Relaxed structures: RuB

In RuB, one Ru atom in 18 was replaced by Cd, Ir or Pt. All runs used one cell of 36 atoms, in which the atoms and the lattice relaxed.

Cd substituting for Ru in RuB (P-6m2), 1 in 18, relaxed in r2SCAN (VASP):
{"group": "R3m", "cell": {"a": 8.672, "c": 17.053}, "sites": [["B", "9b", 0.2125, 0.4249, 0.754], ["B", "9b", 0.2128, 0.4256, 0.5791], ["B", "9b", 0.2198, 0.1099, 0.5841], ["B", "9b", 0.2206, 0.1103, 0.7504], ["B", "9b", 0.221, 0.1105, 0.4154], ["B", "9b", 0.2211, 0.1106, 0.2503], ["Cd", "3a", 0, 0, 0.0001], ["Ru", "3a", 0, 0, 0.1651], ["Ru", "3a", 0, 0, 0.3329], ["Ru", "3a", 0, 0, 0.5], ["Ru", "3a", 0, 0, 0.6674], ["Ru", "3a", 0, 0, 0.835], ["Ru", "18c", 0.0018, 0.3344, 0.3333], ["Ru", "18c", 0.0024, 0.3349, 0.1666]]}

Cd substituting for Ru in RuB (P-6m2), 1 in 18, relaxed in PBEsol (Quantum ESPRESSO):
{"group": "R3m", "cell": {"a": 8.604, "c": 17.009}, "sites": [["B", "9b", 0.2129, 0.4259, 0.7537], ["B", "9b", 0.2132, 0.4264, 0.5795], ["B", "9b", 0.2197, 0.1099, 0.5839], ["B", "9b", 0.2205, 0.1102, 0.7505], ["B", "9b", 0.2211, 0.1106, 0.4155], ["B", "9b", 0.2212, 0.1106, 0.2502], ["Cd", "3a", 0, 0, 0.0001], ["Ru", "3a", 0, 0, 0.1651], ["Ru", "3a", 0, 0, 0.3329], ["Ru", "3a", 0, 0, 0.5], ["Ru", "3a", 0, 0, 0.6674], ["Ru", "3a", 0, 0, 0.835], ["Ru", "18c", 0.002, 0.3343, 0.3333], ["Ru", "18c", 0.0022, 0.3348, 0.1666]]}

Ir substituting for Ru in RuB (P-6m2), 1 in 18, relaxed in r2SCAN (VASP):
{"group": "R3m", "cell": {"a": 8.602, "c": 17.039}, "sites": [["B", "9b", 0.2204, 0.4409, 0.7502], ["B", "9b", 0.2206, 0.4411, 0.5832], ["B", "9b", 0.2214, 0.1107, 0.4166], ["B", "9b", 0.2217, 0.1109, 0.2497], ["B", "9b", 0.2218, 0.1109, 0.5835], ["B", "9b", 0.2218, 0.1109, 0.7502], ["Ir", "3a", 0, 0, 0], ["Ru", "3a", 0, 0, 0.1661], ["Ru", "3a", 0, 0, 0.333], ["Ru", "3a", 0, 0, 0.5], ["Ru", "3a", 0, 0, 0.667], ["Ru", "3a", 0, 0, 0.8339], ["Ru", "18c", 0, 0.3342, 0], ["Ru", "18c", 0.0003, 0.3336, 0.1667]]}

Ir substituting for Ru in RuB (P-6m2), 1 in 18, relaxed in PBEsol (Quantum ESPRESSO):
{"group": "R3m", "cell": {"a": 8.541, "c": 16.988}, "sites": [["B", "9b", 0.2205, 0.4409, 0.7502], ["B", "9b", 0.2206, 0.4411, 0.5832], ["B", "9b", 0.2214, 0.1107, 0.4166], ["B", "9b", 0.2217, 0.1108, 0.5834], ["B", "9b", 0.2218, 0.1109, 0.2497], ["B", "9b", 0.2218, 0.1109, 0.7502], ["Ir", "3a", 0, 0, 0], ["Ru", "3a", 0, 0, 0.166], ["Ru", "3a", 0, 0, 0.333], ["Ru", "3a", 0, 0, 0.5], ["Ru", "3a", 0, 0, 0.667], ["Ru", "3a", 0, 0, 0.834], ["Ru", "18c", 0.0001, 0.3342, 0], ["Ru", "18c", 0.0003, 0.3336, 0.1667]]}

Pt substituting for Ru in RuB (P-6m2), 1 in 18, relaxed in r2SCAN (VASP):
{"group": "R3m", "cell": {"a": 8.629, "c": 16.998}, "sites": [["B", "9b", 0.218, 0.4359, 0.751], ["B", "9b", 0.218, 0.4359, 0.5825], ["B", "9b", 0.221, 0.1105, 0.5835], ["B", "9b", 0.221, 0.1105, 0.4162], ["B", "9b", 0.2212, 0.1106, 0.7506], ["B", "9b", 0.2215, 0.1108, 0.2495], ["Pt", "3a", 0, 0, 0.9999], ["Ru", "3a", 0, 0, 0.1651], ["Ru", "3a", 0, 0, 0.3326], ["Ru", "3a", 0, 0, 0.4999], ["Ru", "3a", 0, 0, 0.6674], ["Ru", "3a", 0, 0, 0.835], ["Ru", "18c", 0.0009, 0.334, 0.1667], ["Ru", "18c", 0.0015, 0.3336, 0.3333]]}

Pt substituting for Ru in RuB (P-6m2), 1 in 18, relaxed in PBEsol (Quantum ESPRESSO):
{"group": "R3m", "cell": {"a": 8.567, "c": 16.947}, "sites": [["B", "9b", 0.218, 0.436, 0.5826], ["B", "9b", 0.218, 0.436, 0.7509], ["B", "9b", 0.2209, 0.1104, 0.5835], ["B", "9b", 0.2211, 0.1105, 0.4162], ["B", "9b", 0.2212, 0.1106, 0.7507], ["B", "9b", 0.2216, 0.1108, 0.2495], ["Pt", "3a", 0, 0, 0], ["Ru", "3a", 0, 0, 0.1651], ["Ru", "3a", 0, 0, 0.3326], ["Ru", "3a", 0, 0, 0.4999], ["Ru", "3a", 0, 0, 0.6675], ["Ru", "3a", 0, 0, 0.835], ["Ru", "18c", 0.0009, 0.334, 0.1667], ["Ru", "18c", 0.0016, 0.3335, 0.3333]]}
